Relaxed surfaces of Y5Si6 (Cmmm)

Miller indices refer to the conventional cell with roughly a = 3.9 Å, b = 28.2 Å, c = 4.2 Å. A slab's termination, or an adsorbate's site, needn't be the most stable one. Unless it was free, the lattice is the bulk crystal's, which may come from another functional.

A (010) slab (6 Si and 5 Y atoms), relaxed in r2SCAN with the first 3 atoms held:
11
Lattice="3.8519 0 0 0 4.2539 0 0 0 27.031" pbc="T T F"
Y 0 0 12.961
Si 1.926 2.127 13.554
Si 0 2.127 15.011
Y 0 2.127 7.731
Si 1.926 0 8.312
Si 0 0 9.927
Y 1.926 2.127 10.609
Y 1.926 0 16.172
Si 0 2.127 17.345
Si 1.926 2.127 18.85
Y 0 0 19.297

A (131) slab (24 Si and 20 Y atoms), relaxed in r2SCAN:
44
Lattice="5.7387 0 0 -1.8606 14.7098 0 0 0 24.7025" pbc="T T F"
Si 0.553 5.264 7.611
Si -1.029 10.753 7.798
Si 5.108 1.34 7.903
Y 3.345 5.963 7.863
Y 1.815 11.428 8.033
Y 2.057 2.499 8.424
Si 4.843 3.598 8.434
Y 0.427 8.169 8.539
Si 3.298 8.929 8.607
Y -1.117 13.678 8.679
Si 1.702 14.431 8.665
Si 3.64 4.525 10.405
Si 2.02 9.97 10.544
Y 0.733 5.169 10.567
Si 2.371 0.53 10.655
Y -0.857 10.663 10.726
Y 5.164 1.661 10.979
Y 3.589 7.386 11.219
Si 2.291 2.767 11.321
Si 0.723 8.053 11.429
Y 2.027 12.886 11.382
Si -0.856 13.467 11.543
Si 1.013 3.737 13.159
Y 3.869 4.318 13.32
Si -0.566 9.151 13.273
Si 3.604 14.437 13.382
Y 2.306 9.818 13.483
Y 2.592 0.833 13.723
Si 5.385 1.964 14.048
Y 1.014 6.541 13.976
Y -0.576 12.035 14.136
Si 3.875 7.234 14.159
Si 2.256 12.678 14.298
Si 4.193 2.772 16.038
Y 1.274 3.526 16.023
Si 2.598 8.275 16.096
Y -0.271 9.034 16.163
Si 1.052 13.606 16.268
Y 3.838 14.705 16.278
Y 4.081 5.776 16.669
Si 2.648 1.154 16.799
Y 2.55 11.24 16.839
Si 1.186 6.451 16.905
Si -0.396 11.94 17.091

A (111) slab (24 Si and 20 Y atoms), relaxed in r2SCAN:
44
Lattice="5.7387 0 0 1.2927 14.1447 0 0 0 26.1345" pbc="T T F"
Si 1.135 2.893 7.682
Y 3.921 3.644 7.813
Y 1.078 5.86 8.043
Si 3.987 6.61 8.062
Si 1.228 13.255 8.672
Si 5.411 1.419 8.789
Y 2.618 0.351 8.977
Si 2.564 8.002 9.463
Y 5.435 8.726 9.651
Si 5.411 11.813 9.708
Y 2.588 11.088 9.869
Si 4.199 2.677 10.563
Y 1.286 3.341 10.616
Y 4.152 5.612 10.832
Si 1.298 6.327 10.895
Si 4.23 12.972 11.521
Y 7.023 14.143 11.637
Si 2.846 1.142 11.792
Si 5.734 7.789 12.392
Y 2.875 8.473 12.438
Y 5.753 10.801 12.66
Si 2.87 11.39 12.715
Si 1.576 2.467 13.42
Y 4.431 3.055 13.474
Y 1.571 5.384 13.697
Si 4.45 6.067 13.742
Si 1.6 12.715 14.342
Y 4.454 13.858 14.497
Si 0.216 0.885 14.613
Si 3.148 7.53 15.239
Y 6.033 8.245 15.303
Y 3.16 10.516 15.519
Si 5.986 11.18 15.572
Y 1.858 2.769 16.266
Si 4.774 2.044 16.426
Y 4.75 5.131 16.483
Si 1.882 5.855 16.671
Y 1.828 13.506 17.157
Si 4.774 12.438 17.346
Si 3.218 0.601 17.462
Si 6.198 7.246 18.073
Y 3.368 7.997 18.091
Y 6.264 10.212 18.322
Si 3.311 10.963 18.453

A (101) slab (48 Si and 40 Y atoms), relaxed in r2SCAN with the first 33 atoms held:
88
Lattice="5.7387 0 0 0 28.145 0 0 0 26.7211" pbc="T T F"
Si 4.73 2.617 11.933
Y 1.861 3.21 11.933
Y 4.73 5.552 11.933
Si 1.861 6.245 11.933
Si 4.73 12.913 11.933
Y 1.861 14.073 11.933
Si 4.73 15.232 11.933
Si 1.861 21.9 11.933
Y 4.73 22.593 11.933
Y 1.861 24.935 11.933
Si 4.73 25.528 11.933
Y 0.568 0 13.361
Si 3.437 1.16 13.361
Si 0.568 7.827 13.361
Y 3.437 8.521 13.361
Y 0.568 10.862 13.361
Si 3.437 11.456 13.361
Si 3.437 16.689 13.361
Y 0.568 17.283 13.361
Y 3.437 19.624 13.361
Si 0.568 20.318 13.361
Si 3.437 26.985 13.361
Si 2.145 2.617 14.788
Y 5.014 3.21 14.788
Y 2.145 5.552 14.788
Si 5.014 6.245 14.788
Si 2.145 12.913 14.788
Y 5.014 14.073 14.788
Si 2.145 15.232 14.788
Si 5.014 21.9 14.788
Y 2.145 22.593 14.788
Y 5.014 24.935 14.788
Si 2.145 25.528 14.788
Si 3.07 1.176 7.662
Si 2.991 16.566 7.656
Y 0.045 17.327 7.714
Y 2.937 19.578 7.747
Si 0.104 20.324 7.697
Si 3.06 27.004 7.659
Y 0.153 0.02 7.906
Si 1.586 2.515 8.935
Si 1.535 15.198 8.916
Si 1.577 25.665 8.936
Si 4.427 21.854 8.975
Y 4.477 3.25 9.106
Y 1.648 5.56 9.129
Si 4.551 6.274 9.097
Si 1.778 12.884 9.074
Y 1.552 22.58 9.115
Y 4.459 24.932 9.096
Y 4.478 14.145 9.225
Si 0.234 11.577 10.3
Si 3.137 7.796 10.391
Y 3.165 0 10.545
Si 0.329 1.173 10.546
Y 0.265 8.522 10.526
Y 3.141 10.864 10.522
Si 0.32 16.636 10.528
Y 3.149 17.297 10.52
Y 0.269 19.588 10.534
Si 3.152 20.316 10.531
Si 0.322 26.987 10.548
Si 3.723 7.823 16.187
Y 0.868 8.555 16.19
Y 3.726 10.844 16.201
Si 0.817 11.508 16.193
Y 3.736 17.282 16.197
Y 0.874 19.623 16.208
Y 3.742 28.142 16.159
Si 0.88 1.171 16.321
Si 3.742 20.357 16.332
Si 0.877 26.966 16.325
Si 0.904 16.567 16.424
Y 2.397 13.996 17.497
Y 2.405 3.224 17.624
Y 5.318 5.528 17.591
Si 5.096 15.258 17.646
Si 2.332 21.876 17.625
Y 5.235 22.639 17.564
Y 2.388 24.881 17.601
Si 5.204 2.496 17.661
Si 2.446 6.283 17.741
Si 5.188 25.641 17.658
Si 5.341 12.942 17.808
Si 1.037 7.805 19.027
Y 3.94 8.551 18.971
Y 1.092 10.804 19.004
Si 3.887 11.57 19.064
